Relaxed structures from a DFT study of Si on Al's site at the threading mixed (a+c) dislocation in AlN (P63mc)

They can include metastable forms and reference structures, such as a clean host or a free molecule. Learned potentials proposed many of the starting structures, and made any amorphous part.

The defect in the dipole's cell (Al335N336Si, charge +1), relaxed in r2SCAN:
672
Lattice="18.421 -18.8895 1.8583 18.7425 18.8895 -2.6399 0 0 9.9566" pbc="T T T"
N 22.886 11.66 -1.557
N 16.698 11.748 -1.474
Al 27.482 7.242 -1.419
N 19.822 11.701 -1.434
N 15.281 14.51 -1.368
Al 25.932 9.862 -1.28
N 18.45 14.423 -1.254
N 21.543 14.38 -1.29
Al 24.431 7.213 -1.086
Al 13.499 9.94 -1.141
Al 26.069 4.583 -1.046
Al 15.114 7.202 -0.995
Al 22.869 9.877 -1.008
Al 24.453 12.526 -1.031
N 20.369 17.098 -0.981
N 17.279 17.154 -0.966
Al 18.259 7.215 -0.885
Al 21.365 7.204 -0.914
Al 16.652 9.922 -0.941
Al 19.782 9.897 -0.897
Al 15.132 12.657 -0.932
Al 16.841 4.513 -0.795
Al 19.963 4.517 -0.767
Al 23.04 4.52 -0.841
Al 18.292 12.601 -0.8
Al 21.397 12.572 -0.831
Al 24.863 1.848 -0.665
Al 27.903 2.028 -0.743
Al 34.504 0.969 -0.625
Al 31.451 1.222 -0.623
Al 18.692 1.816 -0.574
Al 21.782 1.816 -0.595
Al 16.937 15.328 -0.607
Al 20.055 15.283 -0.584
Al 29.568 -0.474 -0.512
Al 23.601 -0.882 -0.368
Al 26.669 -0.805 -0.368
N 31.831 4.634 -0.342
Al 18.887 18.005 -0.276
Al 25.464 -3.567 -0.086
Al 9.44 0.45 -0.073
Al 33.406 3.695 -0.095
N 30.394 -4.286 0.008
N 7.095 4.413 -0.012
Al 28.654 -3.472 0.143
Al 6.548 0.776 0.051
Al 3.49 0.865 0.059
Al 27.193 -6.25 0.209
Al 13.181 -3.683 0.229
N 28.98 4.637 0.322
N 8.839 7.101 0.312
Al 5.429 3.536 0.388
N 10.378 4.269 0.485
N 27.434 7.253 0.457
N 10.411 9.92 0.474
Al 30.359 -6.135 0.569
N 8.714 -4.664 0.621
Al 8.621 3.432 0.604
N 25.893 9.885 0.604
Al 11.767 -6.369 0.7
Al 30.535 3.857 0.746
Al 7.198 6.206 0.706
N 11.969 7.117 0.662
N 7.167 -7.272 0.78
N 26.056 4.559 0.834
N 24.413 7.213 0.8
N 13.521 9.949 0.776
N 32.6 -1.582 0.874
Al 29.01 6.409 0.869
N 15.129 7.194 0.918
N 22.846 9.891 0.883
N 24.404 12.563 0.856
Al 10.255 -9.016 0.966
Al 10.269 -3.871 0.987
N 13.684 4.409 0.969
N 18.27 7.21 1.019
N 21.366 7.202 0.982
Al 27.466 9.015 1.028
N 16.661 9.93 0.966
N 19.775 9.907 1.003
N 15.149 12.68 0.978
Al 32.2 -3.418 1.087
N 27.959 1.949 1.133
N 16.862 4.494 1.113
N 19.982 4.504 1.134
N 23.051 4.507 1.052
Al 10.366 6.122 1.05
N 18.279 12.622 1.102
N 21.364 12.599 1.065
Al 8.741 -6.411 1.191
N 5.811 -4.573 1.156
N 24.893 1.821 1.237
Al 11.94 8.971 1.208
N 34.489 1.026 1.281
N 31.44 1.369 1.251
N 12.507 1.608 1.33
N 15.616 1.759 1.317
N 18.716 1.797 1.329
N 21.808 1.799 1.307
Al 25.977 6.35 1.302
N 20.002 15.319 1.317
N 16.897 15.356 1.298
N 29.56 -0.525 1.355
Al 27.609 3.737 1.392
Al 13.56 6.256 1.424
Al 24.403 8.99 1.363
Al 13.517 11.782 1.373
N 7.787 -1.968 1.492
N 20.539 -0.911 1.541
N 23.623 -0.902 1.533
N 26.68 -0.835 1.524
Al 12.168 3.436 1.545
Al 22.926 6.307 1.542
Al 15.076 9.022 1.465
Al 21.328 8.991 1.549
Al 22.903 11.656 1.532
N 4.712 -1.836 1.597
N 11.321 -1.334 1.63
N 14.36 -0.999 1.635
N 17.451 -0.922 1.573
Al 34.239 -0.814 1.609
Al 24.614 3.63 1.645
Al 16.717 6.313 1.6
Al 19.839 6.311 1.635
Al 18.218 9.014 1.582
Al 16.687 11.73 1.595
Al 19.821 11.688 1.645
N 18.834 18.047 1.623
N 22.319 -14.39 1.712
N 19.198 -14.342 1.726
Al 7.375 -3.748 1.718
N 22.357 -3.62 1.747
Al 15.329 3.579 1.721
Al 15.25 14.462 1.69
N 19.254 -3.618 1.76
N 25.492 -3.591 1.822
Al 31.315 -0.53 1.77
N 9.414 0.482 1.79
Al 18.457 3.611 1.779
Al 21.554 3.609 1.757
N 33.376 3.783 1.774
Al 18.431 14.39 1.819
Al 21.531 14.356 1.793
Al 18.839 -17.986 1.946
N 16.137 -14.28 1.878
N 20.93 -11.688 1.873
N 24.08 -11.737 1.936
N 22.552 -9.02 1.942
N 20.945 -6.319 1.883
N 24.073 -6.321 1.93
N 16.181 -3.638 1.864
N 6.555 0.816 1.941
Al 26.488 0.995 1.902
Al 29.591 1.375 1.938
N 17.829 -11.65 1.966
N 19.43 -8.994 1.959
N 17.846 -6.312 1.961
Al 4.381 -3.645 1.971
N 28.677 -3.471 2.037
Al 14.135 0.831 2.011
N 3.504 0.894 1.958
Al 17.208 0.895 1.994
Al 20.296 0.903 1.982
Al 23.388 0.916 1.95
N 16.339 -8.986 2.124
N 25.699 -9.027 2.07
N 27.224 -6.259 2.118
N 13.155 -3.761 2.097
Al 33.041 2 2.055
Al 17.269 17.108 2.105
Al 20.349 17.068 2.095
Al 20.729 -15.299 2.212
N 14.756 -11.623 2.233
N 14.78 -6.344 2.179
Al 19.029 -1.805 2.214
Al 22.115 -1.802 2.196
Al 25.206 -1.764 2.216
Al 28.293 -1.631 2.211
Al 11.175 0.52 2.176
Al 17.659 -15.261 2.293
Al 15.956 -1.826 2.284
Al 9.485 -1.488 2.329
Al 6.335 -1.02 2.273
Al 3.229 -0.927 2.33
N 5.449 3.571 2.295
Al 19.373 -12.582 2.448
Al 22.474 -12.618 2.426
N 13.265 -8.976 2.437
Al 20.824 -4.508 2.385
Al 23.946 -4.499 2.416
Al 12.904 -1.969 2.392
Al 20.986 -9.903 2.514
Al 19.41 -7.2 2.526
Al 22.513 -7.212 2.504
N 30.408 -6.127 2.493
Al 17.748 -4.508 2.455
N 8.633 3.434 2.493
N 30.413 3.726 2.519
Al 16.316 -12.54 2.632
N 11.721 -11.602 2.649
Al 17.901 -9.88 2.614
Al 24.108 -9.931 2.564
Al 25.652 -7.197 2.616
N 11.715 -6.344 2.578
Al 14.723 -4.552 2.65
Al 27.124 -4.414 2.573
Al 8.19 1.59 2.648
N 7.226 6.225 2.616
Al 16.347 -7.204 2.688
Al 5.107 1.741 2.654
Al 2.025 1.799 2.658
N 28.951 6.385 2.746
Al 27.249 -9.948 2.763
N 10.205 -8.996 2.846
N 10.142 -3.663 2.759
Al 31.966 4.629 2.79
Al 14.837 -9.859 2.867
Al 28.801 -7.121 2.882
N 27.419 8.993 2.911
Al 13.284 -12.498 3.012
Al 13.297 -7.207 3.001
N 32.16 -3.417 2.976
Al 7.1 4.373 3.05
N 10.422 6.125 2.973
N 8.685 -6.362 3.07
Al 11.703 -4.552 3.094
Al 30.427 -4.296 3.09
N 11.975 8.962 3.125
N 25.929 6.314 3.189
Al 11.788 -9.852 3.252
N 27.521 3.663 3.257
N 13.587 6.242 3.335
N 24.367 8.971 3.252
N 13.543 11.796 3.29
Al 10.261 -7.244 3.439
N 12.148 3.447 3.437
Al 29.056 4.652 3.408
N 22.888 6.281 3.437
Al 8.81 7.086 3.372
N 15.093 9.022 3.376
N 21.309 8.985 3.445
N 22.885 11.661 3.422
N 34.196 -0.779 3.513
N 24.556 3.589 3.537
N 16.713 6.3 3.506
N 19.816 6.295 3.535
N 18.215 9.017 3.485
Al 10.383 9.91 3.536
N 19.821 11.703 3.545
N 16.694 11.757 3.504
N 7.275 -3.665 3.584
N 31.297 -0.539 3.627
N 15.307 3.559 3.628
Al 10.427 4.296 3.571
Al 27.474 7.255 3.557
N 15.261 14.545 3.611
Al 8.83 -4.623 3.739
N 18.425 3.586 3.683
N 21.509 3.577 3.656
Al 11.951 7.124 3.722
Al 25.928 9.867 3.698
N 18.445 14.425 3.725
N 21.541 14.38 3.688
N 18.845 -17.953 3.847
N 26.46 0.956 3.809
N 29.567 1.321 3.835
Al 13.499 9.942 3.837
Al 7.213 -7.253 3.877
N 4.312 -3.6 3.863
N 14.108 0.797 3.907
N 17.174 0.862 3.894
N 20.256 0.87 3.883
N 23.349 0.879 3.853
N 33.011 2.047 3.945
Al 26.062 4.584 3.93
Al 24.427 7.215 3.892
Al 24.452 12.527 3.947
Al 32.614 -1.668 3.998
Al 13.662 4.451 4.029
Al 15.113 7.203 3.983
Al 16.649 9.927 4.036
Al 22.867 9.878 3.97
Al 15.126 12.67 4.042
N 20.366 17.097 3.997
N 17.265 17.153 4.009
N 20.742 -15.272 4.115
N 18.991 -1.837 4.114
N 22.082 -1.834 4.097
N 25.181 -1.799 4.119
N 28.255 -1.684 4.1
N 11.156 0.552 4.051
Al 23.037 4.521 4.138
Al 18.258 7.216 4.093
Al 21.364 7.204 4.065
Al 19.781 9.899 4.081
Al 21.397 12.573 4.147
N 17.659 -15.23 4.187
N 15.916 -1.864 4.18
N 9.428 -1.386 4.233
N 6.275 -0.967 4.176
N 3.17 -0.882 4.23
Al 27.922 2.029 4.235
Al 16.84 4.514 4.183
Al 19.962 4.518 4.211
Al 18.291 12.603 4.179
N 19.37 -12.563 4.345
N 22.485 -12.596 4.329
Al 5.824 -4.595 4.253
N 17.708 -4.534 4.349
N 20.798 -4.529 4.286
N 23.935 -4.519 4.324
N 12.885 -2.023 4.271
Al 34.494 0.973 4.34
Al 31.413 1.209 4.339
Al 24.864 1.851 4.319
N 20.98 -9.895 4.414
N 19.387 -7.208 4.423
N 22.506 -7.218 4.408
Al 12.508 1.673 4.4
Al 15.599 1.79 4.391
Al 18.692 1.817 4.404
Al 21.782 1.817 4.384
Al 16.933 15.332 4.376
Al 20.053 15.282 4.395
N 16.299 -12.514 4.518
N 17.881 -9.872 4.506
N 24.119 -9.925 4.472
N 25.665 -7.207 4.529
N 14.663 -4.586 4.534
N 27.132 -4.444 4.49
Al 29.588 -0.521 4.469
N 8.138 1.652 4.539
Al 17.37 -17.042 4.575
N 16.307 -7.214 4.576
Al 7.736 -2.043 4.591
Al 17.433 -0.897 4.65
Al 20.517 -0.893 4.618
Al 23.601 -0.881 4.612
Al 26.673 -0.805 4.609
N 1.975 1.841 4.556
N 5.062 1.787 4.553
N 31.918 4.729 4.648
N 27.278 -9.955 4.679
Al 4.684 -1.869 4.675
Al 11.294 -1.213 4.725
Al 14.347 -0.955 4.71
Al 18.885 18.005 4.701
Al 19.244 -14.373 4.807
Al 22.344 -14.418 4.785
N 14.802 -9.857 4.752
N 28.837 -7.133 4.801
Al 19.241 -3.598 4.838
Al 22.337 -3.602 4.82
N 13.249 -12.493 4.889
N 13.241 -7.232 4.885
Al 16.181 -3.608 4.949
Al 25.467 -3.567 4.89
Al 9.44 0.45 4.905
Al 33.422 3.706 4.88
Al 16.213 -14.308 4.972
Al 20.949 -11.699 4.951
Al 24.077 -11.749 5.005
Al 19.445 -8.989 5.04
Al 22.548 -9.017 5.016
Al 17.855 -6.295 5.044
Al 20.939 -6.305 4.96
Al 24.055 -6.307 5.003
N 11.62 -4.63 4.963
N 30.406 -4.271 4.992
Al 6.547 0.775 5.029
Al 3.489 0.864 5.037
N 7.095 4.413 4.966
Al 17.873 -11.658 5.053
N 11.741 -9.87 5.134
Al 25.679 -9.028 5.137
Al 28.657 -3.463 5.129
Al 16.374 -8.974 5.211
Al 27.194 -6.249 5.186
Al 13.182 -3.682 5.207
Al 14.826 -11.621 5.32
N 10.203 -7.273 5.319
Al 14.804 -6.318 5.273
N 28.93 4.72 5.271
N 8.839 7.099 5.29
Al 5.43 3.535 5.367
N 27.418 7.281 5.439
Al 13.314 -8.977 5.531
Al 30.359 -6.133 5.547
N 10.378 4.268 5.463
N 10.41 9.916 5.452
N 8.713 -4.662 5.6
Al 8.622 3.431 5.582
Al 30.531 4.083 5.603
N 11.969 7.116 5.641
N 25.886 9.895 5.583
Al 11.785 -11.611 5.746
Al 11.767 -6.367 5.677
Al 7.198 6.205 5.685
N 7.166 -7.269 5.758
N 26.047 4.569 5.811
N 24.407 7.217 5.778
N 13.522 9.946 5.754
N 24.402 12.567 5.835
Al 10.252 -9.01 5.941
N 13.685 4.409 5.947
Al 28.995 6.465 5.851
N 15.129 7.193 5.896
N 16.661 9.928 5.943
N 22.843 9.893 5.862
Al 10.269 -3.869 5.964
N 32.532 -1.514 5.964
N 23.052 4.506 6.031
Al 10.366 6.121 6.029
N 18.27 7.21 5.997
N 21.364 7.202 5.961
Al 27.46 9.035 6.01
N 19.774 9.907 5.981
N 21.363 12.599 6.043
N 15.15 12.676 5.95
N 5.81 -4.572 6.134
Al 32.158 -3.414 6.084
N 28.024 1.977 6.123
N 16.863 4.493 6.091
N 19.983 4.504 6.112
N 18.278 12.623 6.081
Al 8.739 -6.409 6.169
N 34.52 1.021 6.24
N 24.917 1.822 6.219
Al 11.94 8.969 6.186
N 29.67 -0.746 6.311
N 31.476 1.206 6.289
N 12.507 1.608 6.309
N 15.617 1.759 6.296
N 18.719 1.798 6.308
N 21.816 1.799 6.286
Al 25.97 6.36 6.28
Al 24.4 8.993 6.341
N 20.002 15.319 6.296
N 16.895 15.358 6.28
Al 27.606 3.767 6.358
Al 13.56 6.255 6.402
Al 15.077 9.02 6.444
Al 13.518 11.778 6.35
N 17.318 -17 6.471
N 7.787 -1.967 6.47
N 20.543 -0.911 6.52
N 23.635 -0.901 6.511
N 26.722 -0.838 6.505
Al 12.168 3.435 6.523
Al 22.924 6.307 6.521
Al 21.327 8.992 6.528
Al 22.901 11.657 6.51
N 4.711 -1.836 6.576
N 11.322 -1.334 6.608
N 14.361 -0.998 6.613
N 17.452 -0.921 6.551
Al 34.249 -0.794 6.603
Al 24.616 3.631 6.624
Al 16.717 6.312 6.579
Al 19.839 6.311 6.613
Al 18.218 9.014 6.56
Al 16.687 11.727 6.573
Al 19.821 11.688 6.624
N 18.838 18.048 6.599
N 22.32 -14.39 6.69
N 19.203 -14.342 6.703
Al 7.374 -3.747 6.696
N 19.255 -3.616 6.738
N 22.359 -3.619 6.725
Al 15.329 3.579 6.699
Al 21.555 3.609 6.735
N 33.379 3.745 6.747
Al 15.253 14.449 6.672
N 16.182 -3.636 6.842
N 25.495 -3.592 6.799
Si 31.252 -0.499 6.765
N 9.414 0.482 6.768
Al 18.458 3.611 6.758
Al 18.431 14.39 6.798
Al 21.53 14.357 6.771
Al 18.835 -17.985 6.922
N 16.153 -14.273 6.858
N 20.932 -11.688 6.852
N 24.081 -11.738 6.915
N 17.837 -11.646 6.945
N 19.434 -8.992 6.937
N 22.553 -9.02 6.92
N 17.849 -6.308 6.939
N 20.947 -6.317 6.861
N 24.073 -6.32 6.909
Al 4.38 -3.644 6.95
N 6.555 0.816 6.919
N 3.506 0.893 6.935
Al 23.402 0.917 6.927
Al 26.538 1 6.87
N 25.697 -9.03 7.048
N 28.669 -3.514 7.031
Al 14.136 0.832 6.989
Al 17.21 0.895 6.973
Al 20.3 0.904 6.96
Al 29.733 1.791 7.013
Al 33.085 1.958 7.021
N 16.348 -8.976 7.101
N 27.219 -6.271 7.096
N 13.156 -3.759 7.074
Al 17.274 17.111 7.086
Al 20.351 17.068 7.073
Al 20.731 -15.299 7.191
N 14.781 -11.592 7.205
N 14.783 -6.34 7.157
Al 19.032 -1.803 7.192
Al 22.122 -1.8 7.173
Al 25.224 -1.76 7.189
Al 28.318 -1.673 7.205
Al 11.175 0.52 7.154
Al 17.666 -15.262 7.271
Al 15.957 -1.825 7.262
Al 9.485 -1.488 7.307
Al 6.334 -1.02 7.252
Al 3.228 -0.927 7.307
N 5.45 3.571 7.274
N 30.401 3.638 7.346
Al 19.376 -12.582 7.427
Al 22.475 -12.619 7.405
N 13.271 -8.968 7.415
Al 17.749 -4.505 7.433
Al 20.825 -4.506 7.363
Al 23.946 -4.496 7.394
Al 12.905 -1.968 7.37
Al 20.987 -9.903 7.492
Al 24.108 -9.933 7.542
Al 19.411 -7.198 7.505
Al 22.513 -7.211 7.482
N 30.407 -6.139 7.468
N 8.633 3.434 7.471
Al 16.324 -12.534 7.608
N 11.73 -11.584 7.631
Al 17.905 -9.877 7.592
Al 25.649 -7.202 7.595
N 11.716 -6.34 7.556
Al 14.724 -4.549 7.628
Al 27.114 -4.432 7.556
Al 8.19 1.59 7.626
Al 5.108 1.741 7.632
Al 2.028 1.798 7.636
N 7.225 6.225 7.594
Al 27.249 -9.95 7.741
Al 16.35 -7.198 7.666
N 10.142 -3.66 7.737
N 28.966 6.351 7.73
Al 14.848 -9.841 7.846
N 10.203 -8.988 7.824
Al 31.966 4.559 7.754
Al 28.799 -7.127 7.86
N 27.425 8.984 7.892
Al 13.318 -12.434 7.998
Al 13.299 -7.2 7.979
N 8.684 -6.358 8.049
N 32.156 -3.437 7.963
Al 7.1 4.373 8.028
N 10.421 6.124 7.951
Al 11.704 -4.549 8.072
Al 30.414 -4.315 8.071
N 11.975 8.961 8.103
Al 11.79 -9.834 8.229
N 27.537 3.667 8.23
N 25.932 6.312 8.166
N 24.369 8.97 8.23
N 13.587 6.242 8.313
N 13.543 11.792 8.268
Al 10.261 -7.238 8.417
N 12.148 3.447 8.415
Al 29.088 4.622 8.418
N 22.89 6.28 8.416
Al 8.81 7.086 8.351
N 15.094 9.02 8.355
N 21.31 8.984 8.424
N 34.214 -0.767 8.485
N 31.3 -0.539 8.524
N 24.562 3.589 8.516
Al 10.427 4.296 8.55
N 16.713 6.299 8.484
N 19.817 6.294 8.514
N 18.217 9.014 8.464
Al 10.382 9.909 8.514
N 7.274 -3.663 8.563
N 15.307 3.559 8.606
N 21.511 3.577 8.634
Al 8.83 -4.62 8.717
N 18.426 3.585 8.662
Al 11.951 7.123 8.701
N 18.852 -17.954 8.823
N 4.311 -3.598 8.842
N 23.348 0.877 8.829
N 26.461 0.951 8.773
N 29.595 1.368 8.828
Al 7.211 -7.246 8.856
Al 32.632 -1.687 8.927
N 14.108 0.797 8.885
N 17.174 0.861 8.872
N 20.256 0.87 8.861
N 33.037 2.035 8.897
N 11.156 0.551 9.03
Al 13.662 4.45 9.008
N 20.743 -15.272 9.093
N 18.991 -1.838 9.092
N 22.082 -1.834 9.075
N 25.183 -1.8 9.091
N 28.273 -1.681 9.09
N 17.662 -15.233 9.167
Al 5.823 -4.593 9.232
N 12.885 -2.024 9.249
N 15.915 -1.865 9.158
N 9.428 -1.385 9.211
N 6.275 -0.966 9.155
N 3.171 -0.881 9.208
N 19.368 -12.564 9.324
N 22.485 -12.596 9.308
N 17.706 -4.537 9.327
N 20.797 -4.53 9.264
N 23.933 -4.518 9.302
N 20.979 -9.896 9.393
N 19.385 -7.21 9.401
N 22.505 -7.218 9.386
Al 12.508 1.673 9.379
Al 15.599 1.789 9.369
N 16.292 -12.525 9.496
N 17.877 -9.877 9.485
N 24.119 -9.925 9.45
N 25.663 -7.208 9.509
N 14.662 -4.588 9.512
N 27.124 -4.447 9.472
N 8.138 1.652 9.517
N 1.976 1.841 9.535
N 5.063 1.787 9.532
Al 17.383 -17.044 9.554
N 16.303 -7.221 9.556
Al 7.735 -2.041 9.569
Al 17.433 -0.898 9.628
Al 20.517 -0.893 9.596
N 27.277 -9.956 9.658
N 14.796 -9.875 9.734
Al 4.684 -1.868 9.653
Al 11.293 -1.213 9.703
Al 14.346 -0.955 9.689
Al 19.244 -14.373 9.786
Al 22.344 -14.418 9.764
N 28.836 -7.136 9.779
Al 19.24 -3.6 9.817
Al 22.335 -3.602 9.799
Al 16.209 -14.321 9.948
N 13.238 -12.541 9.876
Al 20.947 -11.7 9.93
N 13.24 -7.237 9.864
Al 20.938 -6.306 9.939
N 11.62 -4.632 9.941
Al 16.18 -3.61 9.927
Al 17.867 -11.663 10.031
Al 24.077 -11.749 9.983
Al 19.442 -8.991 10.018
Al 22.547 -9.018 9.994
Al 17.852 -6.298 10.023
Al 24.054 -6.307 9.981
N 11.742 -9.882 10.111
Al 25.678 -9.029 10.115
Al 16.369 -8.982 10.192
Al 14.818 -11.644 10.308
N 10.204 -7.278 10.297
Al 14.802 -6.321 10.252
Al 13.312 -8.983 10.511
Al 11.789 -11.623 10.731
N 17.323 -17.001 11.452
